Relaxed surfaces of Zr3CdC2 (P63/mmc)

Miller indices refer to the conventional cell with roughly a = 3.3 Å, c = 20.5 Å. A slab's termination, or an adsorbate's site, needn't be the most stable one. Unless it was free, the lattice is the bulk crystal's, which may come from another functional.

A (0001) slab with Cd beyond the crystal's formula (C4Cd3Zr6), relaxed in r2SCAN:
13
Lattice="3.3449 0 0 -1.6725 2.8968 0 0 0 35.6153" pbc="T T F"
Cd 0 0 7.605
Zr 1.672 0.966 10.071
C 0 1.931 11.237
Zr 0 0 12.656
C 1.672 0.966 14.077
Zr 0 1.931 15.242
Cd 0 0 17.808
Zr 0 1.931 20.373
C 1.672 0.966 21.538
Zr 0 0 22.959
C 0 1.931 24.378
Zr 1.672 0.966 25.544
Cd 0 0 28.01

A (0001) slab with C2Zr3 beyond the crystal's formula (C6Cd2Zr9), relaxed in r2SCAN:
17
Lattice="3.3449 0 0 -1.6725 2.8968 0 0 0 40.7889" pbc="T T F"
Zr 1.672 0.966 7.529
C 0 1.931 8.651
Zr 0 0 10.091
C 1.672 0.966 11.507
Zr 0 1.931 12.664
Cd 0 0 15.24
Zr 0 1.931 17.807
C 1.672 0.966 18.975
Zr 0 0 20.394
C 0 1.931 21.814
Zr 1.672 0.966 22.982
Cd 0 0 25.549
Zr 1.672 0.966 28.125
C 0 1.931 29.282
Zr 0 0 30.698
C 1.672 0.966 32.138
Zr 0 1.931 33.26
